Relaxed surfaces of TiPdPt2 (P4/mmm)

Miller indices refer to the conventional cell with roughly a = 3.9 Å, c = 3.9 Å. A slab's termination, or an adsorbate's site, needn't be the most stable one. Unless it was free, the lattice is the bulk crystal's, which may come from another functional.

A (111) slab (4 Pd, 8 Pt and 4 Ti atoms), relaxed in RPBE:
16
Lattice="5.5966 0 0 2.7691 4.8636 0 0 0 21.566" pbc="T T F"
Pt 5.556 1.629 7.346
Pt 4.165 4.022 7.346
Pd 6.917 4.021 7.256
Ti 2.751 1.599 7.535
Ti 5.507 3.202 9.401
Pt 4.099 0.743 9.62
Pt 2.674 3.195 9.62
Pd 1.296 0.754 9.705
Pd 4.183 2.432 11.861
Pt 6.977 2.443 11.946
Pt 5.575 4.854 11.946
Ti 8.339 4.848 12.165
Ti 2.729 1.587 14.031
Pt 5.52 1.556 14.22
Pt 4.084 4.027 14.22
Pd 6.928 4.028 14.31

A (111) slab with H added as an adsorbate (1 H, 4 Pd, 8 Pt and 4 Ti atoms), relaxed in RPBE with the first 8 atoms held:
17
Lattice="5.5966 0 0 2.7691 4.8636 0 0 0 21.566" pbc="T T F"
Pd 6.917 4.021 6.006
Pt 5.556 1.629 6.096
Pt 4.165 4.022 6.096
Ti 2.751 1.599 6.285
Ti 5.507 3.202 8.151
Pt 4.099 0.743 8.37
Pt 2.674 3.195 8.37
Pd 1.296 0.754 8.455
Pd 4.16 2.443 10.619
Pt 2.779 0.006 10.723
Pt 6.964 2.462 10.693
Ti 5.543 0.013 10.865
Ti 2.697 1.591 12.77
Pt 5.506 1.584 12.936
Pt 4.083 4.049 12.987
Pd 6.893 4.059 13.068
H 2.817 3.574 14.052

A (111) slab with H added as an adsorbate (1 H, 4 Pd, 8 Pt and 4 Ti atoms), relaxed in RPBE with the first 8 atoms held:
17
Lattice="5.5966 0 0 2.7691 4.8636 0 0 0 21.566" pbc="T T F"
Pd 6.917 4.021 6.006
Pt 5.556 1.629 6.096
Pt 4.165 4.022 6.096
Ti 2.751 1.599 6.285
Ti 5.507 3.202 8.151
Pt 4.099 0.743 8.37
Pt 2.674 3.195 8.37
Pd 1.296 0.754 8.455
Pd 4.154 2.415 10.645
Pt 6.952 2.421 10.698
Pt 5.543 4.844 10.698
Ti 8.293 4.821 10.867
Ti 2.714 1.578 12.759
Pt 5.46 1.553 12.991
Pt 4.051 3.976 12.991
Pd 6.884 4.002 13.031
H 0.759 0.441 14.062
